Relaxed point defects in PtN2 (Pa-3)

Each is one defect in a periodic cell, named by the atoms that it adds and removes. Nearby atoms may have rearranged, and its site needn't be the most stable one. Unless it was free, the lattice is the bulk crystal's, which may come from another functional.

Ti in place of one Pt atom (N64Pt31Ti, charge +2), loosely relaxed in r2SCAN:
96
Lattice="9.6409 0 0 0 9.6409 0 0 0 9.6409" pbc="T T T"
Pt 4.81 0 0.004
Pt 2.408 2.42 0.008
Pt 7.222 2.415 0.005
Pt 4.812 4.824 0
Pt 9.634 4.832 0.002
Pt 2.401 7.235 0.005
Pt 7.217 7.225 0.001
N 4.408 2.003 0.408
N 9.233 2.036 0.428
N 2.817 4.418 0.412
N 7.628 4.42 0.407
N 4.402 6.823 0.407
N 9.225 6.845 0.403
N 2.807 9.239 0.41
N 7.632 9.216 0.422
N 2.003 2.015 2.004
N 6.818 2.007 2.003
N 0.402 4.425 2.006
N 5.226 4.418 2.014
N 1.995 6.826 2.002
N 6.81 6.824 2.002
N 0.414 9.23 2.011
N 5.22 9.24 2.004
Pt 2.412 0.01 2.405
Pt 0.009 2.429 2.419
Pt 4.812 2.412 2.41
Pt 2.406 4.823 2.415
Pt 7.226 4.829 2.409
Pt 4.816 7.234 2.414
Pt 9.63 7.225 2.401
Pt 7.222 9.636 2.409
N 4.412 0.411 2.826
N 9.237 0.402 2.755
N 2.821 2.827 2.825
N 7.639 2.826 2.822
N 4.404 5.233 2.813
N 9.228 5.228 2.829
N 2.815 7.646 2.82
N 7.631 7.638 2.819
N 1.999 0.416 4.409
N 6.817 0.412 4.405
N 0.413 2.828 4.414
N 5.228 2.821 4.413
N 2 5.232 4.413
N 6.817 5.233 4.41
N 0.404 7.64 4.411
N 5.226 7.639 4.415
Pt 4.817 0.002 4.822
Pt 9.639 -0.001 4.803
Pt 2.408 2.414 4.822
Pt 7.227 2.412 4.82
Pt 4.816 4.824 4.825
Pt 9.637 4.824 4.823
Pt 2.404 7.232 4.822
Pt 7.221 7.23 4.819
N 4.406 2.007 5.225
N 9.233 2.007 5.218
N 2.816 4.412 5.232
N 7.634 4.414 5.228
N 4.405 6.826 5.227
N 9.223 6.821 5.221
N 2.816 9.236 5.228
N 7.632 9.231 5.219
N 1.999 2.012 6.821
N 6.813 2.004 6.818
N 0.403 4.425 6.82
N 5.225 4.411 6.834
N 1.994 6.825 6.823
N 6.81 6.821 6.818
N 0.41 9.233 6.801
N 5.216 9.232 6.82
Pt 2.408 0.008 7.225
Pt 4.813 2.408 7.227
Pt 9.639 2.431 7.223
Pt 2.405 4.821 7.234
Pt 7.222 4.825 7.224
Pt 4.816 7.233 7.232
Pt 9.624 7.229 7.222
Pt 7.21 9.634 7.219
N 9.222 0.413 7.542
N 4.406 0.407 7.644
N 2.817 2.825 7.644
N 7.633 2.822 7.638
N 4.404 5.231 7.634
N 9.226 5.233 7.643
N 2.812 7.644 7.642
N 7.627 7.635 7.636
N 6.827 0.403 9.24
N 0.406 2.825 9.243
N 5.226 2.822 9.233
N 1.997 5.233 9.235
N 6.808 5.231 9.227
N 5.221 7.641 9.236
N 1.983 0.403 9.258
N 0.395 7.652 9.259
Ti 9.557 0.104 9.472

Ti in place of one Pt atom (N64Pt31Ti, charge -2, atomic moments summing to 1.8 μB), relaxed in r2SCAN:
96
Lattice="9.6409 0 0 0 9.6409 0 0 0 9.6409" pbc="T T T"
N 4.413 1.996 0.404
N 9.227 2.011 0.409
N 2.819 4.414 0.409
N 7.642 4.411 0.403
N 4.417 6.822 0.407
N 9.238 6.816 0.402
N 2.826 9.236 0.404
N 7.634 9.231 0.405
N 1.998 1.995 1.997
N 6.821 1.998 1.995
N 0.407 4.41 1.994
N 5.23 4.41 1.995
N 2.001 6.82 1.998
N 6.825 6.824 1.998
N 0.421 9.224 2.017
N 5.233 9.234 1.997
Pt 0.001 2.412 2.403
Pt 4.823 2.409 2.403
Pt 2.407 4.82 2.407
Pt 7.233 4.82 2.402
Pt 0.006 7.237 2.407
Pt 4.824 7.233 2.406
Pt 2.406 9.638 2.413
Pt 7.227 9.639 2.4
N 4.417 0.412 2.815
N 9.239 0.403 2.823
N 2.819 2.816 2.815
N 7.642 2.817 2.815
N 4.411 5.229 2.815
N 9.228 5.228 2.814
N 2.822 7.638 2.816
N 7.644 7.645 2.813
N 2.001 0.407 4.408
N 6.823 0.41 4.411
N 0.41 2.818 4.411
N 5.231 2.819 4.407
N 2 5.228 4.408
N 6.822 5.231 4.406
N 0.41 7.64 4.409
N 5.23 7.642 4.408
Pt 2.411 2.407 4.821
Pt 7.233 2.408 4.819
Pt 0.001 4.819 4.818
Pt 4.821 4.819 4.818
Pt 2.41 7.231 4.818
Pt 7.232 7.234 4.816
Pt 0.002 9.64 4.818
Pt 4.822 9.639 4.818
N 4.414 1.997 5.226
N 9.233 1.998 5.225
N 2.819 4.41 5.228
N 7.642 4.413 5.226
N 4.412 6.82 5.227
N 9.233 6.821 5.223
N 2.82 9.23 5.224
N 7.642 9.234 5.227
N 1.999 1.995 6.822
N 6.821 2.002 6.82
N 0.414 4.414 6.822
N 5.23 4.413 6.821
N 2 6.823 6.82
N 6.824 6.824 6.821
N 0.403 9.237 6.811
N 5.225 9.229 6.821
Pt 2.415 0.001 7.235
Pt 7.236 0.002 7.223
Pt 4.819 2.408 7.228
Pt 9.637 2.404 7.226
Pt 2.409 4.821 7.233
Pt 7.234 4.819 7.227
Pt 0 7.229 7.231
Pt 4.82 7.232 7.23
N 4.409 0.407 7.64
N 9.222 0.416 7.618
N 2.818 2.817 7.638
N 7.642 2.82 7.637
N 4.411 5.232 7.641
N 9.235 5.231 7.642
N 2.822 7.642 7.641
N 7.645 7.645 7.638
N 2.008 0.41 9.23
N 6.816 0.405 9.231
N 0.405 2.823 9.232
N 5.227 2.818 9.227
N 2 5.229 9.232
N 6.822 5.227 9.226
N 0.416 7.629 9.225
N 5.229 7.644 9.23
Ti 0.001 -0.001 9.638
Pt 4.821 -0.001 9.639
Pt 2.414 2.399 9.638
Pt 7.235 2.413 9.639
Pt 0.001 4.82 9.639
Pt 4.821 4.82 9.638
Pt 2.408 7.228 9.638
Pt 7.23 7.24 9.639

Ti in place of one Pt atom (N64Pt31Ti, charge -1, atomic moments summing to 0.9 μB), loosely relaxed in r2SCAN:
96
Lattice="9.6409 0 0 0 9.6409 0 0 0 9.6409" pbc="T T T"
Ti 0.007 0 0.002
N 4.415 1.998 0.406
N 9.233 2.008 0.403
N 2.819 4.417 0.41
N 7.644 4.408 0.405
N 4.411 6.822 0.407
N 9.234 6.809 0.405
N 2.828 9.236 0.401
N 7.621 9.222 0.407
N 2.002 2 1.995
N 6.823 2 1.994
N 0.409 4.41 1.995
N 5.231 4.41 1.996
N 1.998 6.823 1.999
N 6.821 6.821 1.997
N 0.416 9.222 2.014
N 5.23 9.232 1.996
Pt 2.409 -0.001 2.41
Pt 0.002 2.411 2.399
Pt 4.825 2.409 2.405
Pt 2.408 4.823 2.407
Pt 7.231 4.82 2.404
Pt 0.001 7.23 2.409
Pt 4.823 7.231 2.408
Pt 7.229 9.639 2.401
N 4.415 0.41 2.817
N 9.236 0.404 2.82
N 2.822 2.819 2.816
N 7.645 2.818 2.815
N 4.411 5.23 2.816
N 9.23 5.226 2.816
N 2.822 7.64 2.817
N 7.642 7.641 2.816
N 2.001 0.406 4.406
N 6.823 0.409 4.407
N 0.41 2.819 4.408
N 5.231 2.821 4.407
N 2.001 5.228 4.408
N 6.824 5.229 4.405
N 0.407 7.642 4.409
N 5.229 7.643 4.409
Pt 0 0.001 4.818
Pt 4.821 0 4.818
Pt 2.408 2.407 4.819
Pt 7.233 2.409 4.817
Pt 0.001 4.82 4.817
Pt 4.822 4.821 4.819
Pt 2.407 7.229 4.818
Pt 7.23 7.231 4.816
N 4.412 1.999 5.226
N 9.233 1.998 5.225
N 2.82 4.41 5.23
N 7.643 4.411 5.227
N 4.41 6.821 5.228
N 9.231 6.821 5.225
N 2.819 9.229 5.228
N 7.642 9.232 5.229
N 2.001 2.001 6.82
N 6.822 2.001 6.819
N 0.412 4.413 6.818
N 5.232 4.41 6.82
N 1.998 6.824 6.821
N 6.821 6.823 6.82
N 0.405 9.236 6.814
N 5.226 9.229 6.818
Pt 2.411 0.003 7.233
Pt 7.231 0.001 7.225
Pt 0 2.407 7.225
Pt 4.822 2.408 7.228
Pt 2.412 4.823 7.23
Pt 7.234 4.819 7.227
Pt -0.001 7.229 7.234
Pt 4.819 7.23 7.23
N 4.411 0.407 7.639
N 9.225 0.416 7.623
N 2.823 2.821 7.638
N 7.646 2.819 7.637
N 4.412 5.23 7.64
N 9.233 5.23 7.639
N 2.82 7.642 7.642
N 7.642 7.642 7.64
N 2.023 0.419 9.223
N 6.814 0.402 9.234
N 0.408 2.83 9.231
N 5.23 2.82 9.229
N 2 5.232 9.23
N 6.823 5.222 9.226
N 0.407 7.632 9.23
N 5.228 7.643 9.23
Pt 4.821 0 9.639
Pt 2.421 2.407 9.636
Pt 7.238 2.411 9.637
Pt 0.002 4.821 9.637
Pt 4.821 4.821 9.639
Pt 2.403 7.228 9.639
Pt 7.225 7.233 9.638

Ti in place of one Pt atom (N64Pt31Ti, charge +1, atomic moments summing to 0.9 μB), loosely relaxed in r2SCAN:
96
Lattice="9.6409 0 0 0 9.6409 0 0 0 9.6409" pbc="T T T"
Pt 7.229 2.404 0.001
Pt 0 4.81 0
Pt 2.411 7.221 0.002
Pt 7.224 7.22 0.003
Pt 4.807 9.639 0
N 4.406 1.997 0.405
N 9.243 1.978 0.398
N 2.821 4.404 0.407
N 7.638 4.407 0.406
N 4.408 6.815 0.408
N 9.233 6.807 0.41
N 2.803 9.232 0.401
N 7.616 9.233 0.44
N 1.998 1.997 1.992
N 6.815 1.997 2
N 0.405 4.405 1.997
N 5.227 4.407 2.004
N 1.997 6.816 2
N 6.816 6.816 2.003
N 0.397 9.226 1.986
N 5.214 9.231 2.002
Pt 0.003 2.406 2.399
Pt 4.813 2.406 2.404
Pt 2.405 4.813 2.407
Pt 7.229 4.816 2.407
Pt 4.818 7.226 2.41
Pt 9.635 7.221 2.404
Pt 2.403 9.64 2.399
Pt 7.215 9.633 2.419
N 4.408 0.405 2.824
N 9.236 0.399 2.777
N 2.817 2.814 2.815
N 7.641 2.813 2.816
N 4.407 5.225 2.813
N 9.23 5.22 2.82
N 2.816 7.639 2.817
N 7.635 7.633 2.821
N 1.999 0.406 4.403
N 6.817 0.407 4.411
N 0.409 2.82 4.4
N 5.228 2.818 4.407
N 2.001 5.226 4.407
N 6.82 5.225 4.407
N 0.407 7.636 4.407
N 5.227 7.637 4.411
Pt 2.407 2.405 4.815
Pt 7.228 2.406 4.817
Pt 0 4.816 4.816
Pt 4.819 4.819 4.819
Pt 2.407 7.226 4.818
Pt 7.224 7.225 4.819
Pt 4.817 9.639 4.821
Pt 9.64 9.637 4.802
N 4.408 1.999 5.225
N 9.233 2.001 5.214
N 2.819 4.406 5.227
N 7.639 4.406 5.227
N 4.407 6.818 5.227
N 9.227 6.816 5.224
N 2.818 9.227 5.224
N 7.635 9.227 5.226
N 2.003 2.004 6.814
N 6.819 2.002 6.818
N 0.408 4.416 6.815
N 5.226 4.407 6.826
N 2 6.819 6.819
N 6.817 6.818 6.819
N 0.415 9.234 6.806
N 5.222 9.227 6.821
Pt 2.41 0.002 7.226
Pt 0.006 2.423 7.216
Pt 4.818 2.406 7.227
Pt 2.408 4.816 7.23
Pt 7.228 4.82 7.224
Pt 4.82 7.226 7.23
Pt 9.637 7.223 7.22
Pt 7.22 9.636 7.224
N 4.408 0.406 7.643
N 9.238 0.432 7.572
N 2.82 2.818 7.639
N 7.642 2.819 7.638
N 4.409 5.228 7.636
N 9.233 5.226 7.639
N 2.819 7.638 7.64
N 7.636 7.633 7.639
N 1.975 0.4 9.244
N 6.816 0.407 9.243
N 0.406 2.81 9.232
N 5.227 2.818 9.231
N 2.002 5.221 9.231
N 6.818 5.223 9.228
N 5.225 7.637 9.233
N 0.421 7.623 9.252
Ti 9.532 9.588 9.494
Pt 2.406 2.402 9.637
Pt 4.817 4.816 9.64

W in place of one Pt atom (N64Pt31W, charge +2), loosely relaxed in r2SCAN:
96
Lattice="9.6409 0 0 0 9.6409 0 0 0 9.6409" pbc="T T T"
Pt 7.239 7.241 -0.001
W 0.195 0.213 0.205
N 9.15 2.067 0.333
N 4.406 1.997 0.395
N 2.815 4.406 0.4
N 7.622 4.436 0.401
N 4.421 6.813 0.396
N 9.231 6.854 0.413
N 2.864 9.2 0.379
N 7.71 9.258 0.388
N 2.006 2.004 2.003
N 6.809 2.005 1.997
N 0.4 4.403 1.998
N 5.224 4.408 1.993
N 2 6.809 2.001
N 6.819 6.819 2.001
N 5.223 9.224 1.991
N 0.343 9.144 2.053
Pt 4.812 2.411 2.401
Pt 9.635 2.398 2.41
Pt 2.405 4.81 2.408
Pt 7.22 4.819 2.405
Pt 4.821 7.219 2.402
Pt 9.63 7.188 2.433
Pt 2.417 9.63 2.395
Pt 7.223 9.638 2.419
N 4.41 0.399 2.812
N 2.822 2.817 2.817
N 7.63 2.819 2.814
N 4.404 5.223 2.814
N 9.219 5.21 2.822
N 2.822 7.625 2.817
N 7.634 7.627 2.831
N 9.207 0.379 2.856
N 2.002 0.397 4.402
N 6.817 0.4 4.415
N 0.403 2.815 4.403
N 5.224 2.817 4.401
N 1.997 5.223 4.404
N 6.816 5.225 4.406
N 0.404 7.624 4.432
N 5.231 7.632 4.403
Pt 2.41 2.404 4.808
Pt 7.221 2.406 4.815
Pt 4.817 4.816 4.813
Pt 9.632 4.817 4.818
Pt 2.409 7.218 4.818
Pt 7.226 7.221 4.827
Pt 4.823 9.631 4.813
Pt 9.636 9.632 4.848
N 4.409 1.994 5.22
N 9.225 1.994 5.221
N 2.817 4.404 5.224
N 7.632 4.406 5.228
N 4.412 6.813 5.221
N 9.228 6.807 5.248
N 2.826 9.218 5.213
N 7.637 9.222 5.238
N 2.002 2.002 6.808
N 6.821 2.004 6.816
N 0.4 4.424 6.81
N 5.226 4.412 6.812
N 2.002 6.82 6.818
N 6.825 6.827 6.823
N 5.251 9.228 6.802
N 0.419 9.231 6.855
Pt 7.244 0.002 7.236
Pt 0 2.425 7.22
Pt 4.822 2.409 7.216
Pt 2.408 4.82 7.22
Pt 7.222 4.831 7.222
Pt 0.003 7.239 7.239
Pt 4.831 7.226 7.217
Pt 2.437 9.629 7.191
N 4.438 0.402 7.62
N 2.821 2.819 7.625
N 7.631 2.835 7.627
N 4.407 5.231 7.629
N 9.225 5.237 7.635
N 2.837 7.631 7.626
N 7.648 7.645 7.643
N 9.267 0.388 7.722
N 2.054 0.337 9.151
N 6.857 0.417 9.226
N 5.21 2.826 9.216
N 0.382 2.868 9.203
N 1.994 5.222 9.222
N 6.805 5.25 9.222
N 5.24 7.636 9.218
N 0.393 7.713 9.257
Pt 2.399 2.412 9.63
Pt 7.19 2.439 9.624
Pt 4.815 4.821 9.629
Pt 9.631 4.852 9.634
Pt 2.424 7.22 9.635
Pt 4.852 9.633 9.628

W in place of one Pt atom (N64Pt31W, atomic moments summing to 1.9 μB), loosely relaxed in r2SCAN:
96
Lattice="9.6409 0 0 0 9.6409 0 0 0 9.6409" pbc="T T T"
W 0.03 0.035 0.025
N 4.418 1.999 0.407
N 9.233 2.02 0.4
N 2.822 4.417 0.408
N 7.642 4.412 0.406
N 4.411 6.821 0.405
N 9.227 6.807 0.405
N 2.85 9.226 0.408
N 7.63 9.231 0.398
N 2.005 2.006 1.999
N 6.822 2.003 1.999
N 0.411 4.412 1.995
N 5.23 4.412 1.997
N 1.999 6.822 1.998
N 6.82 6.821 1.997
N 0.398 9.224 2.01
N 5.227 9.233 1.996
Pt 2.415 0 2.41
Pt 7.224 -0.001 2.411
Pt 0.002 2.416 2.414
Pt 4.823 2.412 2.408
Pt 2.41 4.824 2.406
Pt 7.229 4.821 2.405
Pt 4.821 7.231 2.406
Pt 9.64 7.223 2.411
N 4.412 0.412 2.818
N 9.219 0.41 2.841
N 2.824 2.823 2.82
N 7.642 2.822 2.82
N 4.411 5.231 2.818
N 9.231 5.226 2.817
N 2.821 7.64 2.818
N 7.64 7.639 2.818
N 1.999 0.408 4.407
N 6.819 0.408 4.409
N 0.409 2.816 4.413
N 5.231 2.822 4.408
N 2.001 5.229 4.406
N 6.821 5.228 4.405
N 0.407 7.638 4.408
N 5.228 7.641 4.407
Pt 2.411 2.408 4.82
Pt 7.23 2.408 4.82
Pt 0 4.818 4.817
Pt 4.822 4.822 4.819
Pt 2.408 7.229 4.818
Pt 7.227 7.227 4.816
Pt 4.821 9.639 4.819
Pt 9.638 9.638 4.822
N 4.412 2 5.227
N 9.23 1.994 5.229
N 2.82 4.41 5.227
N 7.64 4.408 5.227
N 4.409 6.82 5.226
N 9.229 6.816 5.223
N 2.82 9.229 5.226
N 7.639 9.228 5.228
N 2.003 2.001 6.82
N 6.823 1.999 6.82
N 0.411 4.409 6.815
N 5.23 4.41 6.819
N 2 6.819 6.816
N 6.818 6.817 6.816
N 0.413 9.219 6.803
N 5.227 9.229 6.815
Pt 2.417 -0.001 7.223
Pt 0.002 2.411 7.229
Pt 4.825 2.408 7.228
Pt 2.413 4.821 7.227
Pt 7.229 4.817 7.226
Pt 0.001 7.22 7.219
Pt 4.82 7.229 7.226
Pt 7.225 9.637 7.223
N 4.412 0.407 7.636
N 9.229 0.377 7.647
N 2.827 2.822 7.636
N 7.644 2.819 7.639
N 4.411 5.23 7.639
N 9.231 5.222 7.637
N 2.822 7.639 7.636
N 7.64 7.635 7.634
N 2.032 0.414 9.222
N 6.803 0.411 9.225
N 0.418 2.85 9.222
N 5.232 2.822 9.229
N 2.001 5.233 9.227
N 6.82 5.226 9.225
N 0.399 7.643 9.223
N 5.228 7.642 9.226
Pt 2.426 2.419 9.636
Pt 7.228 2.416 9.639
Pt 0.001 4.825 9.635
Pt 4.821 4.823 9.638
Pt 2.411 7.23 9.636
Pt 7.223 7.227 9.636
Pt 4.824 9.639 9.638

W in place of one Pt atom (N64Pt31W, charge -2, atomic moments summing to 1.9 μB), loosely relaxed in r2SCAN:
96
Lattice="9.6409 0 0 0 9.6409 0 0 0 9.6409" pbc="T T T"
N 4.412 1.999 0.404
N 9.227 2.007 0.411
N 2.821 4.416 0.409
N 7.643 4.41 0.405
N 4.418 6.82 0.41
N 9.234 6.804 0.407
N 2.84 9.229 0.405
N 7.625 9.229 0.413
N 2 2 1.999
N 6.821 2.002 1.997
N 0.408 4.409 1.993
N 5.23 4.411 1.997
N 1.998 6.82 1.998
N 6.82 6.822 1.998
N 0.414 9.225 2.015
N 5.231 9.233 1.997
Pt 7.223 0 2.409
Pt 4.822 2.411 2.405
Pt 9.639 2.415 2.408
Pt 2.409 4.82 2.407
Pt 7.233 4.822 2.404
Pt 0 7.229 2.41
Pt 4.822 7.231 2.409
Pt 2.411 9.639 2.409
N 4.415 0.411 2.817
N 9.23 0.408 2.837
N 2.822 2.819 2.817
N 7.642 2.821 2.818
N 4.41 5.23 2.818
N 9.231 5.225 2.815
N 2.821 7.639 2.816
N 7.64 7.644 2.816
N 2 0.406 4.404
N 6.822 0.412 4.412
N 0.412 2.821 4.413
N 5.23 2.82 4.407
N 2.001 5.226 4.408
N 6.823 5.23 4.406
N 0.407 7.642 4.406
N 5.227 7.643 4.41
Pt 0 0 4.818
Pt 4.821 0 4.819
Pt 2.409 2.408 4.82
Pt 7.232 2.41 4.819
Pt 0.001 4.821 4.817
Pt 4.823 4.822 4.82
Pt 2.408 7.23 4.817
Pt 7.23 7.233 4.817
N 4.413 1.999 5.226
N 9.235 2 5.227
N 2.822 4.409 5.228
N 7.642 4.413 5.226
N 4.41 6.821 5.228
N 9.23 6.82 5.221
N 2.82 9.228 5.221
N 7.642 9.234 5.229
N 2.002 1.996 6.821
N 6.821 2.001 6.82
N 0.413 4.414 6.82
N 5.233 4.409 6.82
N 2 6.819 6.818
N 6.821 6.822 6.819
N 0.412 9.233 6.797
N 5.227 9.229 6.82
Pt 7.231 0.001 7.225
Pt -0.001 2.412 7.223
Pt 4.821 2.408 7.228
Pt 2.413 4.82 7.23
Pt 7.235 4.821 7.227
Pt 0.002 7.226 7.226
Pt 4.821 7.228 7.231
Pt 2.418 9.639 7.225
N 4.41 0.407 7.64
N 9.229 0.416 7.619
N 2.823 2.819 7.637
N 7.644 2.821 7.637
N 4.413 5.228 7.64
N 9.236 5.231 7.641
N 2.822 7.639 7.638
N 7.642 7.641 7.637
N 2.018 0.41 9.221
N 6.803 0.41 9.229
N 0.407 2.836 9.228
N 5.223 2.82 9.226
N 2.001 5.229 9.23
N 6.824 5.223 9.226
N 0.415 7.632 9.224
N 5.23 7.641 9.232
W 0.001 -0.001 9.637
Pt 4.822 0 9.639
Pt 2.415 2.408 9.636
Pt 7.229 2.415 9.639
Pt 0.002 4.821 9.636
Pt 4.823 4.821 9.64
Pt 2.412 7.225 9.636
Pt 7.227 7.232 9.64

W in place of one Pt atom (N64Pt31W, charge -1, atomic moments summing to 2.8 μB), relaxed in r2SCAN:
96
Lattice="9.6409 0 0 0 9.6409 0 0 0 9.6409" pbc="T T T"
N 4.411 1.997 0.406
N 9.227 2.019 0.409
N 2.82 4.414 0.41
N 7.642 4.411 0.406
N 4.416 6.82 0.408
N 9.233 6.8 0.406
N 2.841 9.23 0.406
N 7.62 9.229 0.413
N 2 2 1.998
N 6.821 2.001 1.996
N 0.408 4.41 1.995
N 5.23 4.411 1.997
N 1.998 6.821 1.998
N 6.82 6.822 1.998
N 0.413 9.225 2.018
N 5.23 9.233 1.997
Pt 0 2.415 2.405
Pt 4.823 2.409 2.406
Pt 2.408 4.821 2.407
Pt 7.232 4.821 2.405
Pt 0.002 7.231 2.412
Pt 4.821 7.232 2.407
Pt 2.408 9.639 2.412
Pt 7.224 9.64 2.407
N 4.415 0.411 2.817
N 9.23 0.408 2.839
N 2.822 2.819 2.818
N 7.643 2.82 2.816
N 4.411 5.23 2.817
N 9.23 5.226 2.816
N 2.821 7.64 2.818
N 7.642 7.642 2.816
N 2 0.407 4.406
N 6.822 0.41 4.411
N 0.411 2.82 4.411
N 5.231 2.821 4.408
N 2.001 5.228 4.407
N 6.823 5.23 4.405
N 0.408 7.642 4.407
N 5.229 7.643 4.409
Pt 0.001 -0.001 4.818
Pt 4.821 0 4.819
Pt 2.41 2.408 4.82
Pt 7.232 2.409 4.818
Pt 0.002 4.82 4.818
Pt 4.823 4.821 4.819
Pt 2.409 7.23 4.818
Pt 7.231 7.232 4.816
N 4.412 1.998 5.226
N 9.234 1.998 5.227
N 2.82 4.411 5.229
N 7.643 4.411 5.227
N 4.411 6.82 5.227
N 9.231 6.82 5.222
N 2.82 9.229 5.225
N 7.642 9.232 5.229
N 2.001 1.999 6.819
N 6.821 2.001 6.818
N 0.413 4.415 6.818
N 5.231 4.41 6.82
N 2 6.82 6.819
N 6.821 6.822 6.819
N 0.412 9.231 6.796
N 5.226 9.229 6.819
Pt 2.417 0.001 7.228
Pt 7.233 0.001 7.222
Pt -0.001 2.409 7.221
Pt 4.822 2.408 7.228
Pt 2.411 4.821 7.229
Pt 7.234 4.819 7.227
Pt 0.002 7.224 7.228
Pt 4.821 7.23 7.229
N 4.411 0.407 7.639
N 9.229 0.415 7.617
N 2.823 2.819 7.638
N 7.645 2.82 7.637
N 4.412 5.229 7.64
N 9.234 5.23 7.639
N 2.822 7.64 7.639
N 7.643 7.641 7.638
N 2.022 0.412 9.222
N 6.802 0.41 9.229
N 0.409 2.841 9.227
N 5.226 2.82 9.228
N 2 5.229 9.229
N 6.823 5.226 9.225
N 0.416 7.621 9.224
N 5.231 7.643 9.23
Pt 4.821 0 9.639
Pt 2.417 2.408 9.638
Pt 7.232 2.416 9.64
Pt 0.001 4.821 9.638
Pt 4.822 4.821 9.639
Pt 2.41 7.223 9.636
Pt 7.225 7.232 9.639
W 0.001 9.64 9.638

W in place of one Pt atom (N64Pt31W, charge +1, atomic moments summing to 1 μB), loosely relaxed in r2SCAN:
96
Lattice="9.6409 0 0 0 9.6409 0 0 0 9.6409" pbc="T T T"
Pt 2.404 2.407 0.01
Pt 7.196 2.434 0.003
Pt 9.635 4.854 0.002
N 4.408 1.991 0.407
N 2.816 4.406 0.41
N 7.626 4.433 0.409
N 4.418 6.812 0.403
N 9.233 6.852 0.401
N 2.869 9.195 0.408
N 7.688 9.236 0.389
N 9.165 2.1 0.451
N 1.998 2.006 2.015
N 6.814 2.009 2.006
N 0.402 4.426 2.01
N 5.227 4.41 1.999
N 2.002 6.818 1.997
N 6.823 6.827 1.995
N 0.388 9.215 1.967
N 5.234 9.227 1.995
Pt 7.234 0 2.404
Pt 4.818 2.409 2.41
Pt 9.632 2.432 2.438
Pt 2.407 4.818 2.413
Pt 7.224 4.829 2.409
Pt -0.001 7.228 2.405
Pt 4.824 7.226 2.405
Pt 2.419 9.633 2.404
N 4.416 0.403 2.816
N 9.223 0.406 2.816
N 2.824 2.82 2.826
N 7.631 2.831 2.829
N 4.408 5.228 2.818
N 9.225 5.242 2.829
N 2.825 7.634 2.816
N 7.643 7.642 2.817
N 2.002 0.402 4.401
N 6.82 0.405 4.403
N 0.41 2.817 4.426
N 5.229 2.818 4.408
N 2 5.225 4.409
N 6.817 5.227 4.408
N 0.41 7.632 4.406
N 5.232 7.635 4.403
Pt 2.41 2.404 4.823
Pt 7.226 2.406 4.823
Pt 4.82 4.817 4.817
Pt 9.637 4.818 4.822
Pt 2.411 7.221 4.815
Pt 7.229 7.224 4.815
Pt 0.001 9.63 4.814
Pt 4.825 9.634 4.812
N 4.412 1.993 5.224
N 9.23 1.99 5.236
N 2.82 4.404 5.23
N 7.636 4.407 5.23
N 4.412 6.814 5.222
N 9.231 6.812 5.224
N 2.825 9.221 5.216
N 7.64 9.222 5.22
N 2.002 1.992 6.824
N 6.818 1.996 6.82
N 0.4 4.403 6.82
N 5.225 4.404 6.817
N 2.004 6.811 6.815
N 6.822 6.816 6.814
N 0.421 9.201 6.799
N 5.238 9.223 6.807
Pt 4.819 2.401 7.225
Pt 9.637 2.404 7.244
Pt 2.409 4.81 7.227
Pt 7.222 4.821 7.225
Pt 0.004 7.22 7.221
Pt 4.826 7.221 7.22
Pt 2.433 9.62 7.206
Pt 7.227 9.629 7.216
N 4.424 0.396 7.631
N 2.82 2.81 7.641
N 7.629 2.82 7.642
N 4.406 5.226 7.634
N 9.225 5.222 7.641
N 2.832 7.625 7.63
N 7.644 7.633 7.632
N 9.231 0.33 7.656
N 2.046 0.326 9.202
N 6.839 0.409 9.222
N 5.213 2.819 9.224
N 0.39 2.863 9.242
N 1.995 5.22 9.227
N 6.807 5.243 9.225
N 5.236 7.634 9.221
N 0.395 7.694 9.238
W 0.097 0.25 9.636
Pt 4.816 4.819 9.636
Pt 2.421 7.219 9.638
Pt 7.235 7.236 9.635
Pt 4.842 9.629 9.635
